Relaxed surfaces of Al2Os (I4/mmm)

Miller indices refer to the conventional cell with roughly a = 3.1 Å, c = 8.3 Å. A slab's termination, or an adsorbate's site, needn't be the most stable one. Unless it was free, the lattice is the bulk crystal's, which may come from another functional.

A (001) slab (8 Al and 4 Os atoms), relaxed in r2SCAN+rVV10:
12
Lattice="3.1507 0 0 0 3.1507 0 0 0 29.5041" pbc="T T F"
Al 0 0 7.223
Os 1.575 1.575 8.574
Al 0 0 9.88
Al 1.575 1.575 11.343
Os 0 0 12.68
Al 1.575 1.575 14.018
Al 0 0 15.486
Os 1.575 1.575 16.824
Al 0 0 18.161
Al 1.575 1.575 19.624
Os 0 0 20.93
Al 1.575 1.575 22.281

A (110) slab (14 Al and 7 Os atoms), relaxed in r2SCAN+rVV10:
21
Lattice="4.4558 0 0 -2.2279 4.1487 0 0 0 27.7475" pbc="T T F"
Al 2.228 1.345 7.133
Al 0 2.804 7.133
Os 0 0 7.278
Os 2.228 0 9.449
Al 0 1.335 9.409
Al 2.228 2.814 9.409
Al 2.228 1.338 11.643
Al 0 2.811 11.643
Os 0 0 11.653
Os 2.228 0 13.874
Al 0 1.337 13.874
Al 2.228 2.812 13.874
Os 0 0 16.094
Al 2.228 1.338 16.104
Al 0 2.811 16.104
Os 2.228 0 18.298
Al 0 1.335 18.338
Al 2.228 2.814 18.338
Os 0 0 20.469
Al 2.228 1.345 20.614
Al 0 2.804 20.614

A (105) slab (20 Al and 10 Os atoms), relaxed in r2SCAN+rVV10:
30
Lattice="3.1507 0 0 -1.5754 8.9026 0 0 0 28.4956" pbc="T T F"
Al 0 1.383 7.31
Os 1.575 3.318 7.842
Al -0.001 5.29 7.889
Al 1.575 7.493 8.6
Os 1.576 0.573 9.205
Al 0 2.58 9.646
Al 1.575 4.676 10.065
Os 0 6.675 10.558
Al 1.575 8.658 11.039
Al 1.576 1.836 11.626
Os 0 3.864 12.041
Al 1.575 5.873 12.468
Al 0 7.955 13.064
Os 0 1.073 13.526
Al 1.575 3.099 13.971
Al 0 5.174 14.524
Os 1.575 7.2 14.97
Al 1.576 0.318 15.432
Al 0 2.4 16.027
Os 1.575 4.409 16.455
Al 0 6.437 16.87
Al 1.575 8.517 17.457
Os 1.576 1.598 17.937
Al 0 3.597 18.43
Al 1.576 5.692 18.85
Os 0 7.7 19.291
Al 0 0.78 19.895
Al 1.576 2.983 20.607
Os 0 4.954 20.654
Al 1.576 6.89 21.186

A (103) slab (16 Al and 8 Os atoms), relaxed in r2SCAN+rVV10:
24
Lattice="3.1507 0 0 -1.5754 6.2887 0 0 0 28.996" pbc="T T F"
Al 0 3.608 7.037
Al 1.575 5.937 7.253
Os 1.575 1.682 7.399
Al 0 1.281 9.324
Al 1.575 3.44 9.289
Os 0 5.502 9.305
Al 1.575 5.158 11.332
Al 1.575 1.032 11.436
Os 0 3.098 11.373
Al 1.575 2.817 13.421
Os 0 0.745 13.471
Al 0 4.968 13.482
Al 1.575 0.429 15.514
Os 1.575 4.653 15.525
Al 0 2.58 15.575
Os 1.575 2.299 17.623
Al 0 4.366 17.56
Al 0 0.239 17.664
Al 0 1.957 19.707
Al 1.575 4.116 19.672
Os 0 6.184 19.691
Os 0 3.715 21.597
Al 1.575 5.749 21.743
Al 1.576 1.789 21.959
